Relaxed structures from a DFT study of perovskite SrTiO3 with 1 In for Ti and 1 Nb for Ti in 4 formula units; lowest arrangement found, stress-free

They can include metastable forms, forms that only their symmetry keeps from distorting, and reference structures, such as a clean host or a free molecule. Many lattices were held, and may come from another functional. Learned potentials proposed many of the starting structures, and made any amorphous part.

A crystal, started in the perovskite structure (1 In, 1 Nb, 12 O, 4 Sr and 2 Ti atoms), relaxed in PBEsol with the lattice free:
20
Lattice="3.9619 3.9722 0.0113 3.9648 -3.9751 0.0033 -0.0147 -0.008 -7.976" pbc="T T T"
Sr 3.972 -3.908 -7.877
O 5.702 -1.934 -7.93
Sr 3.995 0.055 -7.895
O 6.056 1.828 -7.837
O 1.895 -0.012 -6.052
O 3.876 1.931 -6.137
Ti 2.031 -1.915 -5.975
Ti 5.976 -1.927 -6.017
O 5.941 -0.057 -5.879
O 3.921 -1.964 -5.788
Sr 3.952 0.037 -4.097
O 5.677 2.041 -4.088
Sr 3.955 3.942 -4.099
O 2.127 1.899 -3.995
O 4.03 -2.477 -2.138
O 5.455 -0.102 -2.068
Nb 5.926 -1.991 -2.02
In 5.93 1.985 -1.981
O 2.423 0.081 -1.884
O 3.845 2.428 -1.784

A crystal, started in the perovskite structure (1 In, 1 Nb, 12 O, 4 Sr and 2 Ti atoms), relaxed in r2SCAN+rVV10 with the lattice free:
20
Lattice="3.9632 3.9699 0.0102 3.9641 -3.9707 0.0011 -0.0113 -0.009 -8.0026" pbc="T T T"
O 5.755 -1.955 -7.962
Sr 3.961 -3.922 -7.903
Sr 3.979 0.034 -7.913
O 6.03 1.875 -7.871
O 3.885 1.916 -6.122
Ti 2.021 -1.924 -5.997
Ti 5.973 -1.936 -6.029
O 1.887 -0.01 -6.048
O 3.928 -1.948 -5.854
O 5.959 -0.054 -5.932
Sr 3.952 0.025 -4.105
O 5.736 2.017 -4.102
Sr 3.957 3.947 -4.104
O 2.089 1.923 -4.011
O 4.029 -2.462 -2.116
Nb 5.927 -1.986 -2.021
O 5.458 -0.094 -2.049
In 5.929 1.985 -1.989
O 2.426 0.082 -1.926
O 3.851 2.438 -1.843

A crystal, started in the perovskite structure (1 In, 1 Nb, 12 O, 4 Sr and 2 Ti atoms), relaxed in LDA with the lattice free:
20
Lattice="3.9146 3.9276 0.0146 3.9137 -3.9266 -0.0029 -0.0117 -0.0175 -7.9197" pbc="T T T"
O 5.64 -1.983 -7.886
Sr 3.898 -3.883 -7.805
O 2.118 -2.014 -7.805
Sr 3.906 0.007 -7.824
O 3.851 1.894 -6.108
Ti 5.882 -1.943 -5.951
Ti 1.976 -1.936 -5.936
O 1.863 -0.002 -5.943
O 5.889 -0.041 -5.919
O 3.889 -1.928 -5.748
Sr 3.904 0.012 -4.06
O 5.611 1.958 -4.059
Sr 3.904 3.879 -4.066
O 2.118 1.954 -3.976
O 3.979 -2.461 -2.152
Nb 5.852 -1.965 -1.986
O 5.359 -0.09 -1.991
O 2.43 0.08 -1.956
In 5.854 1.962 -1.968
O 3.806 2.439 -1.773
